Relaxed structures: amorphous SiO2/HfO2 with an oxide layer of 75% Sn and 25% Dy

Each slab has the added oxide between SiO2 below and HfO2 above. Learned potentials melted, quenched and relaxed it. DFT then relaxed only its middle, for up to 12 steps.

A slab (Dy2Hf24O111Si24Sn6), relaxed in r2SCAN:
167
Lattice="10.5 0 0 0 10.5 0 0 0 30" pbc="T T F"
O 3.967 4.629 5.479
O 3.258 1.998 5.715
O 1.226 3.705 5.771
O 4.621 7.228 5.812
Si 2.859 3.557 6.074
O 6.643 5.344 6.142
Si 5.016 5.669 6.226
O 9.648 1.973 6.543
O 9.304 4.615 6.522
O 6.356 9.007 6.477
O 3.869 9.921 6.531
O 8.404 7.239 6.58
Si 4.815 8.59 6.746
O 8.76 9.915 6.704
Si 10.417 3.417 6.753
Si 8.084 5.656 6.907
Si 3.644 0.997 6.961
Si 7.81 8.662 7.109
Si 8.967 0.831 7.491
O 5.014 1.647 7.55
O 2.965 3.715 7.686
O 4.716 5.544 7.804
O 7.546 1.38 8.05
O 2.458 1.23 8.103
O 0.539 3.223 8.272
O 4.599 8.04 8.275
O 8.011 5.58 8.536
O 2.336 6.853 8.46
Si 2.073 2.758 8.638
Si 6.07 1.26 8.697
Si 3.93 6.607 8.702
O 7.625 8.585 8.742
O 9.85 0.458 8.786
O 5.637 10.237 9.065
O 10.43 6.488 9.259
O 0.984 8.976 9.351
Si 1.274 7.366 9.61
Si 9.063 5.792 9.708
O 6.011 2.352 9.902
Si 6.697 9.29 9.928
Si 0.107 10.162 9.978
O 4.047 5.93 10.13
O 2.116 3.022 10.227
O 9.3 4.303 10.315
O 1.021 0.759 10.717
O 5.947 8.029 10.676
O 8.393 6.675 10.865
O 1.817 7.081 11.134
O 7.306 10.208 11.094
O 9.813 9.488 11.248
O 5.949 4.623 11.339
Si 1.323 2.167 11.384
Si 6.189 3.01 11.352
Si 4.522 5.368 11.508
Si 9.123 3.727 11.794
O 7.767 2.731 11.857
O 10.433 2.79 12.036
O 5.05 2.35 12.301
O 3.469 4.433 12.274
Si 5.778 7.869 12.268
O 4.508 6.749 12.444
O 2.438 1.987 12.521
Si 8.498 6.532 12.46
Si 10.261 8.939 12.726
O 8.837 4.965 12.81
Si 3.669 2.945 12.931
O 1.341 9.032 12.95
O 5.17 9.155 12.942
Dy 7.921 0.678 13.036
O 7.057 7.124 12.964
O 9.747 7.411 12.964
Sn 2.522 7.478 13.026
O 9.499 9.84 13.828
O 6.278 0.698 14.272
O 6.422 3.707 14.318
O 3.465 3.116 14.509
O 2.047 6.261 14.547
O 3.248 8.577 14.696
Hf 4.872 9.93 14.811
O 0.98 1.101 15.136
O 8.549 1.356 15.215
O 4.775 6.123 15.217
Sn 6.546 5.241 15.519
Sn 3.32 4.839 15.624
O 7.684 6.861 15.671
Sn 9.927 0.073 15.79
O 4.206 0.941 15.903
Dy 6.672 2.249 15.904
O 5.912 8.815 15.952
Sn 2.471 1.752 16.142
Sn 2.256 7.732 16.22
O 1.835 3.635 16.43
O 7.923 4.151 16.489
Si 7.274 8.176 16.477
O 0.894 9.158 16.455
O 8.457 9.303 16.542
O 4.863 3.937 16.692
O 2.486 5.967 17.177
O 10.004 0.391 18.012
O 2.423 0.968 18.022
O 10.037 5.641 18.143
O 7.082 7.971 18.096
O 2.824 8.408 18.091
O 6.709 2.845 18.311
O 10.119 3.112 18.278
Hf 1.203 4.437 18.315
O 6.563 5.457 18.329
Hf 8.393 4.381 18.439
O 6.611 0.157 18.574
O 10.098 8.411 18.64
Hf 1.224 9.65 18.613
O 3.083 3.571 18.683
Hf 5.059 4.094 18.665
Hf 8.334 9.599 18.727
Hf 10.09 1.75 19.793
Hf 2.821 1.927 19.812
O 4.605 5.745 19.79
O 1.488 5.875 19.772
Hf 6.551 6.929 19.8
Hf 10.104 6.857 19.838
Hf 3.157 7.193 19.816
Hf 6.799 1.591 19.866
O 8.343 5.799 20.027
O 1.246 0.547 20.13
O 8.546 0.506 20.198
O 4.867 2.557 20.184
O 8.363 3.05 20.241
O 1.239 3.119 20.268
O 4.871 8.238 20.308
O 8.18 8.312 20.343
O 1.467 8.391 20.321
O 3.085 1.874 21.961
O 6.582 1.876 21.959
O 10.08 1.874 21.956
O 3.084 7.124 21.959
O 6.578 7.125 21.961
O 10.083 7.123 21.956
O 3.086 4.401 22.152
O 6.579 4.402 22.153
O 10.084 4.399 22.151
O 3.085 9.651 22.152
O 6.581 9.653 22.151
O 10.083 9.651 22.151
Hf 1.335 3.285 22.439
Hf 4.832 3.284 22.443
Hf 8.332 3.286 22.441
Hf 1.333 8.537 22.438
Hf 4.833 8.534 22.442
Hf 8.332 8.537 22.44
Hf 3.085 0.62 23.543
Hf 6.583 0.622 23.543
Hf 10.084 0.624 23.541
Hf 3.085 5.871 23.543
Hf 6.582 5.87 23.545
Hf 10.084 5.871 23.54
O 1.329 1.917 23.913
O 4.837 1.915 23.919
O 8.335 1.915 23.916
O 1.33 7.165 23.909
O 4.833 7.164 23.917
O 8.335 7.162 23.91
O 1.336 4.723 23.966
O 4.831 4.721 23.974
O 8.332 4.721 23.967
O 1.335 9.975 23.964
O 4.834 9.972 23.97
O 8.332 9.973 23.966

A slab (Dy2Hf24O111Si24Sn6), relaxed in r2SCAN:
167
Lattice="10.5 0 0 0 10.5 0 0 0 30" pbc="T T F"
O 2.502 4.258 5.418
O 5.231 5.897 5.64
O 10.445 3.09 5.836
Si 3.899 4.96 6.067
O 7.493 2.953 6.262
O 7.966 6.501 6.296
Si 1.437 3.488 6.431
O 4.702 3.563 6.395
Si 9.06 3.06 6.777
Si 6.396 6.218 6.784
O 0.376 6.528 6.809
O 3.147 6.063 7.04
O 2.119 2.193 7.095
Si 6.14 3.351 7.144
Si 9.309 6.097 7.179
O 9.16 4.525 7.421
O 5.918 7.503 7.639
O 6.425 4.864 7.721
Si 1.668 5.991 7.73
O 9.197 1.808 7.81
O 1.319 4.409 7.791
O 5.834 2.175 8.214
O 5.696 10.062 8.378
O 3.481 0.656 8.46
Si 2.323 1.757 8.647
O 9.209 6.753 8.628
Si 6.169 8.598 8.799
Si 5.029 0.92 8.878
O 7.749 8.847 8.99
O 0.892 1.212 9.169
O 1.892 6.64 9.21
Si 9.854 1.72 9.292
Si 8.61 7.716 9.745
O 2.949 2.625 9.891
O 9.22 0.491 10.118
O 9.254 3.017 10.146
O 5.336 8.12 10.1
O 5.351 1.002 10.491
O 7.592 6.739 10.469
Si 2.062 6.693 10.812
O 9.491 8.518 10.844
O 3.619 6.393 11.163
O 2.736 0.315 11.303
Si 2.592 1.937 11.337
O 1.799 8.242 11.322
O 7.234 4.45 11.43
Si 8.967 9.995 11.351
Si 8.296 3.238 11.482
O 1.13 5.584 11.528
Si 4.817 7.445 11.465
O 7.337 9.939 11.591
Si 6.356 0.736 11.748
O 1.101 2.431 11.653
O 7.416 1.957 11.888
Si 7.353 6.013 11.87
Si 2.694 9.376 12.058
O 5.919 6.653 12.348
O 4.153 8.69 12.313
O 3.453 2.641 12.549
O 9.318 3.615 12.696
Hf 0.667 4.03 12.675
O 9.774 10.453 12.684
O 8.577 6.265 12.859
O 5.413 0.625 13.071
O 2.069 9.75 13.515
Si 3.063 2.705 14.112
O 1.427 2.766 14.32
O 1.105 5.376 14.355
Sn 9.553 0.058 14.633
Dy 9.666 6.566 14.573
O 7.492 9.933 14.561
O 3.543 4.132 14.71
O 3.48 1.292 14.842
Si 2.504 10.417 14.906
Sn 5.636 0.102 14.953
O 9.368 2.046 15.147
O 7.392 7.122 15.148
O 9.756 8.575 15.115
Si 2.364 5.085 15.382
O 7.179 4.341 15.467
O 1.101 0.414 15.578
O 3.657 9.454 15.56
O 3.042 6.483 15.842
O 6.081 1.609 16.119
Si 7.275 5.805 16.111
Sn 7.902 8.775 16.242
Sn 0.519 2.463 16.374
Sn 7.691 2.664 16.484
O 1.755 4.208 16.645
O 5.892 9.229 16.59
O 8.946 10.475 16.61
O 8.832 5.912 16.712
Hf 4.336 7.686 16.774
O 5.909 6.213 16.945
O 9.398 3.274 17.369
O 0.851 1.401 18.134
O 6.928 3.504 18.253
O 7.826 8.61 18.316
O 0.677 6.435 18.392
O 3.95 6.48 18.407
O 3.914 8.973 18.36
O 3.979 1.026 18.498
O 7.429 0.974 18.537
O 3.994 3.92 18.603
Hf 9.508 5.214 18.635
O 0.815 9.2 18.557
Dy 9.386 10.364 18.719
Hf 5.729 10.482 18.801
O 0.66 3.994 18.863
Hf 2.293 5.141 18.892
Hf 5.704 5.146 18.881
Sn 2.306 10.471 18.896
O 7.593 5.878 18.975
Hf 7.516 2.501 20.013
Hf 0.613 7.772 20.04
Hf 0.49 2.532 20.138
Hf 4.013 2.538 20.084
Hf 7.683 7.573 20.095
Hf 4.025 7.778 20.121
O 9.342 1.425 20.22
O 9.492 6.583 20.25
O 2.223 1.406 20.338
O 5.725 1.389 20.285
O 2.333 6.618 20.348
O 5.71 6.665 20.287
O 9.143 3.912 20.397
O 5.796 9.196 20.354
O 5.807 3.909 20.544
O 9.313 9.052 20.524
O 2.429 9.194 20.545
O 2.401 3.938 20.585
O 0.561 2.771 22.186
O 4.059 2.771 22.187
O 7.561 2.774 22.186
O 0.562 8.022 22.188
O 4.06 8.022 22.189
O 7.564 8.023 22.188
O 0.565 0.047 22.382
O 4.064 0.047 22.383
O 7.565 0.048 22.38
O 0.567 5.299 22.383
O 4.066 5.298 22.383
O 7.566 5.3 22.38
Hf 2.315 4.183 22.672
Hf 5.816 4.184 22.67
Hf 9.316 4.185 22.67
Hf 2.314 9.434 22.674
Hf 5.815 9.435 22.672
Hf 9.315 9.435 22.673
Hf 0.565 1.52 23.77
Hf 4.066 1.52 23.771
Hf 7.566 1.521 23.769
Hf 0.567 6.77 23.773
Hf 4.067 6.768 23.773
Hf 7.567 6.769 23.772
O 2.312 2.813 24.145
O 5.812 2.814 24.141
O 9.312 2.814 24.142
O 2.312 8.063 24.148
O 5.813 8.064 24.144
O 9.315 8.064 24.146
O 2.316 0.372 24.197
O 5.817 0.373 24.195
O 9.315 0.373 24.196
O 2.318 5.621 24.197
O 5.818 5.623 24.196
O 9.316 5.623 24.196

A slab (Dy2Hf24O111Si24Sn6), relaxed in r2SCAN:
167
Lattice="10.5 0 0 0 10.5 0 0 0 29" pbc="T T F"
O 4.016 4.548 5.204
O 1.372 5.433 5.323
O 9.2 5.596 5.276
O 5.059 8.904 5.285
O 6.581 5.103 5.41
O 3.246 7.139 5.383
O 7.426 7.683 5.449
O 7.062 10.428 5.522
O 5.934 2.507 5.568
O 8.515 2.015 5.671
O 2.529 9.743 5.662
O 0.161 3.307 5.844
Si 2.9 5.617 5.791
Si 5.436 4.038 5.875
Si 7.759 6.128 5.858
O 0.315 0.647 5.974
Si 0.003 4.905 5.997
Si 3.629 8.592 5.955
Si 6.535 8.962 5.951
Si 7.073 1.446 6.101
Si 9.963 1.967 6.374
Si 1.467 10.311 6.747
O 2.956 5.472 7.417
O 5.168 4.098 7.491
O 7.894 6.068 7.469
O 0.84 8.974 7.465
O 10.377 5.223 7.596
O 3.792 8.636 7.591
O 6.391 8.9 7.59
O 7.075 1.338 7.72
O 2.117 0.875 7.821
O 9.82 1.981 7.994
O 5.305 6.587 7.95
Si 4.356 5.309 8.215
O 4.625 1.343 8.299
Si 5.158 8.145 8.332
Si 9.157 5.873 8.449
Si 0.3 8.615 8.944
Si 3.166 1.252 8.977
Si 6.104 1.596 8.994
O 9.825 7.292 9.018
O 9.897 9.95 9.259
Si 9.966 1.081 9.378
O 2.872 2.715 9.583
O 6.427 3.104 9.563
O 8.589 4.894 9.605
O 3.856 5.148 9.731
O 1.692 8.433 9.801
O 4.594 8.35 9.854
O 3.201 0.096 10.097
O 8.722 1.61 10.25
O 6.214 0.552 10.252
Si 3.136 9.007 10.345
O 0.74 1.311 10.382
Si 7.286 4.244 10.353
Si 2.927 4.048 10.472
O 1.434 4.562 10.796
O 6.309 5.463 10.787
O 7.847 3.552 11.703
Si 8.573 2.119 11.781
O 3.833 3.776 11.823
Si 6.155 0.495 11.901
O 3.131 8.784 11.939
Si 0.775 1.214 12.034
O 4.89 1.435 12.281
Sn 0.576 5.229 12.425
O 1.143 7.121 12.43
O 7.555 1.106 12.498
O 2.224 1.799 12.508
O 10.05 2.278 12.461
Sn 5.531 5.779 12.538
O 5.976 9.554 12.562
Si 3.71 2.399 12.727
O 0.416 10.299 12.665
O 9.247 5.493 12.891
Si 2.617 7.622 12.925
O 3.786 6.492 13.009
O 6.873 7.095 13.258
O 1.715 4.554 13.785
O 6.297 4.676 13.965
Dy 10.42 8.918 14.234
O 3.995 2.859 14.253
Sn 6.394 8.739 14.338
O 2.204 8.231 14.372
Hf 8.145 5.722 14.517
O 8.208 9.525 14.849
O 6.327 1.115 15.177
Sn 2.459 3.693 15.321
O 9.964 6.76 15.323
O 4.72 8.962 15.381
Dy 5.886 3.213 15.585
O 1.586 2.029 15.657
O 8.163 4.077 15.67
O 7.207 7.115 15.753
O 0.945 9.943 15.818
Hf 2.847 9.19 16.059
Sn 7.618 0.334 16.374
O 3.959 3.844 16.736
O 1.619 4.923 16.685
Hf 0.384 6.544 17.1
Hf 0.741 1.149 17.161
O 9.348 0.279 17.328
O 2.228 7.75 17.325
O 7.012 2.243 17.415
O 6.865 9.284 17.434
O 2.768 0.074 17.584
O 10.155 2.798 17.596
Hf 7.765 7.217 17.621
Hf 8.523 3.79 17.663
O 6.703 5.062 17.685
O 9.648 8.166 17.811
O 9.212 5.685 17.857
Hf 2.791 4.334 18.359
O 2.275 2.478 18.866
O 6.245 7.237 18.945
O 1.405 5.802 18.969
O 3.968 5.856 19.063
O 0.715 0.477 19.195
Hf 9.586 9.732 19.17
O 4.875 0.644 19.293
Sn 6.325 2.026 19.322
Hf 2.546 7.412 19.319
Hf 6.157 9.363 19.326
O 7.591 0.466 19.446
Hf 5.858 5.31 19.397
Hf 2.769 0.645 19.46
O 4.779 3.442 19.668
O 7.647 3.531 19.717
O 4.189 8.664 19.809
O 0.959 8.524 19.856
O 8.022 8.562 19.876
O 2.665 4.735 21.442
O 6.167 4.736 21.441
O 9.665 4.735 21.44
O 2.664 9.987 21.453
O 6.167 9.986 21.451
O 9.663 9.987 21.456
O 2.665 2.206 21.64
O 6.162 2.207 21.642
O 9.663 2.208 21.642
O 2.665 7.461 21.646
O 6.163 7.46 21.645
O 9.665 7.46 21.646
Hf 0.915 3.321 21.923
Hf 4.414 3.32 21.925
Hf 7.913 3.322 21.923
Hf 0.915 8.575 21.938
Hf 4.415 8.573 21.936
Hf 7.914 8.574 21.937
Hf 2.664 0.738 23.035
Hf 6.164 0.736 23.035
Hf 9.663 0.739 23.037
Hf 2.664 5.982 23.028
Hf 6.163 5.983 23.028
Hf 9.664 5.981 23.028
O 0.914 4.687 23.398
O 4.415 4.686 23.398
O 7.917 4.688 23.398
O 0.915 9.941 23.413
O 4.418 9.939 23.41
O 7.912 9.94 23.412
O 0.914 1.883 23.452
O 4.412 1.881 23.456
O 7.912 1.883 23.454
O 0.914 7.127 23.457
O 4.413 7.127 23.458
O 7.912 7.128 23.456

A slab (Dy2Hf24O111Si24Sn6), relaxed in r2SCAN:
167
Lattice="10.5 0 0 0 10.5 0 0 0 30" pbc="T T F"
O 6.726 3.791 5.486
O 4.233 2.712 5.556
O 1.91 1.123 5.946
O 9.252 4.657 5.982
Si 5.255 3.833 6.171
O 4.84 5.424 6.15
O 0.233 6.815 6.299
O 0.331 9.541 6.321
Si 3.357 1.663 6.472
Si 7.985 3.82 6.514
O 4.16 0.255 6.7
O 8.288 2.269 6.833
O 8.543 8.26 6.775
Si 10.364 5.351 6.938
Si 10.164 8.204 6.934
Si 1.011 0.326 7.047
O 1.026 4.237 7.081
O 6.202 9.382 7.174
O 4.175 7.852 7.306
Si 4.406 6.244 7.516
Si 4.647 9.438 7.553
O 10.489 1.35 7.753
O 2.946 2.609 7.754
O 5.408 3.419 7.768
Si 7.622 9.087 7.828
O 7.623 4.59 7.904
O 3.037 5.492 7.907
Si 8.918 1.454 8.071
Si 2.288 4.052 8.082
O 8.337 10.475 8.165
O 1.908 10.267 8.271
O 9.9 5.67 8.47
O 10.433 8.205 8.549
O 5.475 5.844 8.725
Si 6.268 4.406 8.757
O 4.267 9.809 9.094
O 7.386 8.302 9.213
O 8.599 2.178 9.468
Si 10.288 6.881 9.476
Si 2.819 10.289 9.62
O 2.014 4.145 9.694
O 6.212 3.808 10.222
O 1.222 6.643 10.168
O 3.178 1.21 10.334
O 9.106 6.938 10.576
Si 7.693 7.729 10.679
Si 2.05 5.4 10.764
O 2.194 9.376 10.768
Si 9.014 2.105 11.042
O 10.447 2.85 11.067
O 3.566 5.805 11.144
O 6.507 6.805 11.223
O 9.233 0.634 11.641
Si 6.263 3.249 11.727
O 7.853 8.954 11.711
Si 3.59 1.608 11.836
O 7.783 2.731 11.928
O 5.172 2.036 11.993
O 1.225 4.893 12.082
O 2.552 2.767 12.217
Si 1.013 3.296 12.21
Sn 5.067 6.15 12.311
O 10.479 8.946 12.339
Si 9.076 9.725 12.421
Sn 1.836 9.505 12.693
O 5.833 4.404 12.759
O 3.426 0.412 12.966
O 2.674 7.863 13.279
O 0.301 2.701 13.504
O 4.965 7.103 14.017
O 8.664 9.821 13.993
Si 3.561 7.7 14.626
O 1.15 9.991 14.583
Dy 4.946 0.93 14.976
O 4.19 3.126 15.062
O 9.884 7.028 15.228
Sn 9.953 9.133 15.333
Sn 0.263 2.582 15.401
O 6.467 5.146 15.411
O 3.79 9.187 15.362
O 9.038 3.479 15.697
Si 5.489 3.951 15.716
O 2.792 6.711 15.658
O 6.37 2.552 15.831
O 1.971 1.593 15.854
O 6.846 0.201 16.121
O 9.739 0.863 16.105
O 1.387 4.209 16.121
Dy 7.97 6.345 16.34
Hf 0.948 6.409 16.434
Hf 2.264 10.119 16.44
Sn 8.119 1.985 16.614
O 0.96 8.499 16.665
O 8.536 8.699 16.75
Hf 2.954 3.037 16.892
O 6.096 8.064 16.852
O 4.114 0.858 16.964
Si 7.085 9.348 16.954
O 4.658 4.367 17.1
O 9.643 5.629 17.497
O 8.941 2.73 18.331
O 1.834 10.35 18.33
O 1.417 2.913 18.415
O 1.456 5.8 18.401
O 6.775 6.028 18.546
O 6.815 9.787 18.539
O 3.888 2.658 18.73
Hf 10.408 4.271 18.723
O 6.361 2.538 18.75
Hf 5.424 7.793 18.799
Hf 5.014 0.87 18.991
Hf 5.125 4.381 19.138
O 4.138 6.361 19.134
O 4.205 9.326 19.145
Hf 7.861 2.506 20.131
O 8.881 7.865 20.098
Hf 2.341 9.822 20.12
O 8.93 0.813 20.214
Hf 2.392 2.577 20.21
O 8.97 4.466 20.18
Hf 2.377 6.028 20.153
Sn 7.859 6.152 20.265
Hf 7.96 9.652 20.309
O 3.69 0.931 20.449
O 3.626 4.336 20.474
O 6.404 0.799 20.638
O 1.079 4.38 20.599
O 1.666 7.901 20.562
O 6.337 7.873 20.609
O 1.198 0.94 20.727
O 6.459 4.434 20.674
O 2.336 2.645 22.316
O 7.586 2.648 22.316
O 2.334 6.135 22.317
O 7.585 6.138 22.317
O 2.332 9.636 22.314
O 7.582 9.641 22.312
O 5.059 2.638 22.516
O 10.307 2.639 22.51
O 5.056 6.136 22.517
O 10.306 6.138 22.514
O 5.054 9.634 22.51
O 10.305 9.639 22.504
Hf 0.92 0.889 22.796
Hf 6.168 0.886 22.798
Hf 0.923 4.389 22.8
Hf 6.173 4.388 22.804
Hf 0.919 7.888 22.797
Hf 6.168 7.886 22.8
Hf 3.584 2.635 23.903
Hf 8.834 2.637 23.9
Hf 3.583 6.133 23.905
Hf 8.834 6.138 23.903
Hf 3.581 9.632 23.901
Hf 8.833 9.638 23.896
O 2.286 0.889 24.27
O 4.726 0.88 24.323
O 7.537 0.891 24.269
O 9.979 0.886 24.321
O 2.289 4.388 24.278
O 4.732 4.384 24.329
O 7.54 4.391 24.279
O 9.982 4.386 24.323
O 2.286 7.885 24.273
O 4.727 7.885 24.328
O 7.538 7.892 24.271
O 9.979 7.891 24.322

A slab (Dy2Hf24O111Si24Sn6), relaxed in r2SCAN:
167
Lattice="10.5 0 0 0 10.5 0 0 0 30" pbc="T T F"
O 2.177 1.953 5.296
O 4.917 3.121 5.558
O 10.025 1.533 5.714
O 7.594 2.522 5.81
O 1.139 9.95 5.816
O 7.888 10.375 5.943
Si 1.027 1.058 6.074
Si 3.613 2.255 6.069
O 4.228 0.771 6.243
O 7.317 7.693 6.34
Si 8.544 1.323 6.359
Si 6.32 3.353 6.395
O 6.665 4.953 6.402
O 0.892 7.412 6.555
O 9.104 5.886 6.676
O 3.289 8.769 6.694
O 0.946 4.78 6.897
Si 1.653 8.799 6.863
Si 7.343 9.203 6.943
Si 7.544 6.204 6.983
Si 0.102 6.146 7.204
Si 4.272 9.977 7.213
O 5.803 9.532 7.335
O 3.107 3.1 7.369
O 1.308 1.248 7.68
O 6.145 2.661 7.873
Si 2.081 4.221 7.904
O 8.712 1.345 8.003
O 8.376 9.32 8.223
O 3.034 5.487 8.26
O 1.35 9.315 8.405
O 3.615 0.023 8.598
O 7.179 6.339 8.562
Si 2.012 0.276 8.791
O 10.498 6.438 8.784
Si 8.544 0.18 9.127
O 1.344 3.823 9.287
O 5.38 4.511 9.313
Si 5.942 3.013 9.416
Si 4.072 5.41 9.495
O 4.708 6.851 9.716
Si 6.328 6.964 9.816
O 6.428 8.548 9.819
O 7.139 0.457 9.899
O 4.835 2.067 10.118
O 1.783 0.875 10.282
O 7.276 3.03 10.326
O 9.616 10.366 10.305
Si 10.17 6.394 10.365
Si 1.735 4.441 10.749
O 3.308 4.756 10.746
Si 6.572 9.751 10.841
O 9.036 5.334 10.872
O 9.697 7.832 10.868
O 1.009 5.835 11.098
O 6.795 6.468 11.291
Si 9.327 9.267 11.523
O 5.179 10.254 11.472
Si 4.869 1.339 11.564
Si 1.908 1.691 11.666
O 1.392 3.207 11.711
Si 7.392 2.761 11.936
O 7.736 9.365 11.892
Si 7.934 5.598 12.036
O 3.428 1.641 12.222
O 8.761 2.061 12.338
O 2.437 8.584 12.266
O 6.053 1.984 12.46
O 7.169 4.253 12.577
O 0.995 1.095 12.891
O 10.062 9.44 12.915
O 3.558 5.304 13.317
O 8.535 6.137 13.45
Sn 3.151 7.17 13.438
Sn 1.41 9.623 13.636
O 10.237 4.14 13.692
Sn 10.061 2.207 13.862
O 4.979 7.567 14.124
O 3.168 -0.001 14.374
Dy 5.214 5.112 14.635
Si 9.264 5.119 14.56
O 1.8 7.875 14.76
O 8.826 1.463 15.198
Sn 3.161 1.68 15.268
O 8.239 4.113 15.345
O 1.338 2.495 15.421
O 0.567 10.137 15.419
O 4.651 3.005 15.522
O 10.106 6.022 15.579
O 3.826 6.121 16.043
O 6.405 6.263 16.143
Hf 5.217 8.052 16.062
O 6.813 9.138 16.136
Dy 8.811 9.839 16.228
Hf 1.573 8.819 16.579
Hf 8.479 2.741 16.84
O 3.537 8.977 16.79
O 10.127 8.247 17.111
O 6.837 1.406 17.324
O 3.279 1.588 17.313
O 10.086 1.39 17.431
Sn 1.105 2.774 17.468
Hf 5.251 2.762 17.547
Sn 10.208 6.175 17.535
O 9.959 4.057 17.593
O 7.031 3.843 17.686
O 2.12 4.368 17.724
Hf 3.325 5.84 17.896
O 1.607 7.076 17.93
Hf 6.576 5.752 18.037
O 5.079 7.252 18.143
O 8.375 6.666 18.197
O 4.825 4.561 18.328
O 1.474 9.917 18.5
O 8.529 9.888 18.538
O 5.05 10.015 18.872
Hf 3.26 0.409 19.153
Hf 6.849 0.447 19.215
Hf 10.197 0.463 19.282
O 1.428 1.939 19.317
O 4.989 1.97 19.36
O 8.511 1.838 19.472
Hf 1.483 7.978 19.848
Hf 8.563 7.962 19.786
O 10.336 6.465 19.875
Hf 5.033 8.168 19.92
O 6.677 6.446 20.042
O 3.192 6.472 19.985
O 6.88 9.04 20.212
O 3.176 9.073 20.189
O 10.253 9.059 20.23
O 3.244 3.746 20.939
O 6.755 3.757 20.911
O 10.246 3.767 20.925
O 3.207 1.171 21.087
O 6.688 1.198 21.148
O 10.305 1.221 21.169
Hf 1.493 2.792 21.344
Hf 5.003 2.795 21.344
Hf 8.498 2.774 21.333
O 1.48 7.209 21.746
O 4.982 7.208 21.741
O 8.494 7.205 21.745
Hf 3.252 5.675 21.943
Hf 6.757 5.673 21.943
Hf 10.252 5.672 21.945
O 1.501 4.686 22.442
O 5.002 4.689 22.44
O 1.485 9.78 22.423
O 4.99 9.781 22.411
O 8.485 9.776 22.426
O 8.501 4.682 22.45
Hf 3.232 0.381 22.96
Hf 6.733 0.38 22.972
Hf 10.231 0.378 22.97
O 1.491 1.716 23.125
O 4.989 1.716 23.127
O 8.492 1.712 23.143
Hf 4.989 8.117 23.547
Hf 1.488 8.112 23.552
Hf 8.491 8.108 23.553
O 3.241 6.861 23.684
O 6.742 6.863 23.681
O 10.242 6.857 23.69
O 3.244 9.303 24.263
O 6.731 9.301 24.272
O 10.237 9.298 24.272
